Relaxed structures: Y5P

Superlattices of Y5P and Y5C were built with (0001) interfaces. Each has n planes of P and then n of C, and n was varied. Each stands free: its atoms and lattice relaxed, so the two kinds of layer share one in-plane lattice. The two pure crystals are given unstrained, in the same structure.

Y10CP (R-3m), 1 + 1 superlattice, relaxed in PBEsol:
{"group": "R-3m", "cell": {"a": 3.605, "c": 89.657}, "sites": [["C", "3b", 0, 0, 0.5], ["P", "3a", 0, 0, 0], ["Y", "6c", 0, 0, 0.0527], ["Y", "6c", 0, 0, 0.1518], ["Y", "6c", 0, 0, 0.2491], ["Y", "6c", 0, 0, 0.352], ["Y", "6c", 0, 0, 0.449]]}

Y10CP (R-3m), 2 + 2 superlattice, relaxed in r2SCAN:
{"group": "R-3m", "cell": {"a": 3.68, "c": 182.687}, "sites": [["C", "6c", 0, 0, 0.3745], ["P", "6c", 0, 0, 0.1245], ["Y", "3a", 0, 0, 0], ["Y", "3b", 0, 0, 0.5], ["Y", "6c", 0, 0, 0.0485], ["Y", "6c", 0, 0, 0.0982], ["Y", "6c", 0, 0, 0.1508], ["Y", "6c", 0, 0, 0.1997], ["Y", "6c", 0, 0, 0.251], ["Y", "6c", 0, 0, 0.2995], ["Y", "6c", 0, 0, 0.3492], ["Y", "6c", 0, 0, 0.3998], ["Y", "6c", 0, 0, 0.4487]]}

Y10CP (R-3m), 2 + 2 superlattice, relaxed in PBEsol:
{"group": "R-3m", "cell": {"a": 3.605, "c": 179.329}, "sites": [["C", "6c", 0, 0, 0.1255], ["P", "6c", 0, 0, 0.3755], ["Y", "3a", 0, 0, 0], ["Y", "3b", 0, 0, 0.5], ["Y", "6c", 0, 0, 0.0515], ["Y", "6c", 0, 0, 0.1], ["Y", "6c", 0, 0, 0.151], ["Y", "6c", 0, 0, 0.2004], ["Y", "6c", 0, 0, 0.2491], ["Y", "6c", 0, 0, 0.3005], ["Y", "6c", 0, 0, 0.3491], ["Y", "6c", 0, 0, 0.4019], ["Y", "6c", 0, 0, 0.4514]]}

Y5C (R-3m), relaxed in PBEsol:
{"group": "R-3m", "cell": {"a": 3.53, "c": 44.71}, "sites": [["C", "3b", 0, 0, 0.5], ["Y", "3a", 0, 0, 0], ["Y", "6c", 0, 0, 0.1967], ["Y", "6c", 0, 0, 0.3968]]}
